Relaxed surfaces of Nb2AlC (P63/mmc)

Miller indices refer to the conventional cell with roughly a = 3.1 Å, c = 13.9 Å. A slab's termination, or an adsorbate's site, needn't be the most stable one. Unless it was free, the lattice is the bulk crystal's, which may come from another functional.

A (0001) slab with H added as an adsorbate (Al8C8HNb16), relaxed in r2SCAN with the first 16 atoms held:
33
Lattice="6.2071 0 0 -3.1036 5.3755 0 0 0 26.4937" pbc="T T F"
Al 0 1.792 6.169
Al 3.104 1.792 6.169
Al -1.552 4.48 6.169
Al 1.552 4.48 6.169
Nb 1.552 0.896 8.384
Nb 4.655 0.896 8.384
Nb 0 3.584 8.384
Nb 3.104 3.584 8.384
C 0 0 9.629
C 3.104 0 9.629
C -1.552 2.688 9.629
C 1.552 2.688 9.629
Nb 0 1.792 10.877
Nb 3.104 1.792 10.877
Nb -1.552 4.48 10.877
Nb 1.552 4.48 10.877
Al 1.551 0.901 13.121
Al 4.654 0.895 13.118
Al 0.004 3.581 13.121
Al 3.098 3.581 13.121
Nb -0.001 1.791 15.377
Nb 3.101 1.791 15.377
Nb -1.553 4.479 15.368
Nb 1.55 4.478 15.377
C 3.103 0 16.638
C 6.205 0 16.638
C 1.55 2.687 16.588
C 4.654 2.686 16.638
Nb 1.55 0.904 17.817
Nb 4.654 0.895 17.824
Nb 0.006 3.578 17.817
Nb 3.094 3.578 17.817
H -1.554 4.478 18.818

A (0001) slab with H added as an adsorbate (Al8C8HNb16), relaxed in r2SCAN with the first 16 atoms held:
33
Lattice="6.2071 0 0 -3.1036 5.3755 0 0 0 26.4937" pbc="T T F"
Al 0 1.792 6.169
Al 3.104 1.792 6.169
Al -1.552 4.48 6.169
Al 1.552 4.48 6.169
Nb 1.552 0.896 8.384
Nb 4.655 0.896 8.384
Nb 0 3.584 8.384
Nb 3.104 3.584 8.384
C 0 0 9.629
C 3.104 0 9.629
C -1.552 2.688 9.629
C 1.552 2.688 9.629
Nb 0 1.792 10.877
Nb 3.104 1.792 10.877
Nb -1.552 4.48 10.877
Nb 1.552 4.48 10.877
Al 1.557 0.899 13.121
Al 4.65 0.899 13.121
Al 0 3.584 13.121
Al 3.104 3.577 13.121
Nb 0 1.798 15.37
Nb 3.104 1.792 15.384
Nb -1.547 4.477 15.37
Nb 1.547 4.477 15.37
C 0 0 16.587
C -1.55 2.689 16.643
C 1.55 2.689 16.643
C 0 5.374 16.643
Nb 1.531 0.884 17.834
Nb 4.676 0.884 17.834
Nb 0 3.584 17.804
Nb 3.104 3.608 17.834
H 0 0 18.97
